Relaxed crystal structures

FeP2O6 (C2/c), relaxed in r2SCAN+U:
{"group": "C2/c", "cell": {"a": 9.767, "b": 9.027, "c": 4.994, "beta": 106.79}, "sites": [["Fe", "4e", 0, 0.8879, 0.25], ["P", "8f", 0.2881, 0.0882, 0.2623], ["O", "8f", 0.1281, 0.0717, 0.1705], ["O", "8f", 0.3509, 0.2386, 0.3024], ["O", "8f", 0.3526, 0.0028, 1.0446]]}
